Relaxed point defects in S3Pb2Li2 (P-3m1)

Each is one defect in a periodic cell, named by the atoms that it adds and removes. Nearby atoms may have rearranged, and its site needn't be the most stable one. Unless it was free, the lattice is the bulk crystal's, which may come from another functional.

One S vacancy (Li18Pb18S26), relaxed in r2SCAN+rVV10:
62
Lattice="12.1825 0 0 -18.2738 10.5504 0 6.0913 3.5168 10.7621" pbc="T T T"
S 3.99 0 0
S 8.193 0 0
S -1.995 3.455 0
S 1.995 3.455 0
S 0 7.034 0.024
S -8.086 7.095 0
S -4.096 7.095 0
Pb 0 2.198 1.693
Pb -7.995 9.452 1.693
Pb -4.188 9.452 1.693
Pb 4.055 2.341 1.786
Pb 8.128 2.341 1.786
Pb -6.091 5.868 1.786
Pb -2.026 5.864 1.795
Pb 2.026 5.864 1.795
Pb -12.183 9.373 1.795
S 0 4.7 3.664
S 4.054 4.693 3.721
S 8.129 4.693 3.721
S -6.091 8.195 3.676
S -2.021 8.2 3.664
S 2.021 8.2 3.664
S -12.183 11.714 3.721
S -8.131 11.728 3.676
S -4.051 11.728 3.676
Li 12.183 2.371 4.583
Li -8.145 9.365 4.583
Li -4.038 9.365 4.583
Li 4.077 2.354 4.653
Li 8.106 2.354 4.653
Li 6.091 5.843 4.653
Li -2.028 5.863 4.651
Li 2.028 5.863 4.651
Li 0 9.375 4.651
Li 0 4.692 6.111
Li -6.091 8.224 6.109
Li -2.028 8.204 6.111
Li 2.028 8.204 6.111
Li -8.106 11.713 6.109
Li -4.077 11.713 6.109
Li 4.038 4.702 6.179
Li 8.145 4.702 6.179
Li -12.183 11.696 6.179
S 12.183 2.353 7.041
S -8.129 9.374 7.041
S -4.054 9.374 7.041
S 4.051 2.339 7.086
S 8.131 2.339 7.086
S -2.021 5.867 7.098
S 2.021 5.867 7.098
S 6.091 5.872 7.086
S 0 9.367 7.098
Pb 12.183 4.694 8.967
Pb -2.026 8.203 8.967
Pb 2.026 8.203 8.967
Pb 6.091 8.199 8.976
Pb -8.128 11.726 8.976
Pb -4.055 11.726 8.976
Pb 4.188 4.616 9.069
Pb 7.995 4.616 9.069
Pb 0 11.87 9.069
S 0 7.034 10.738
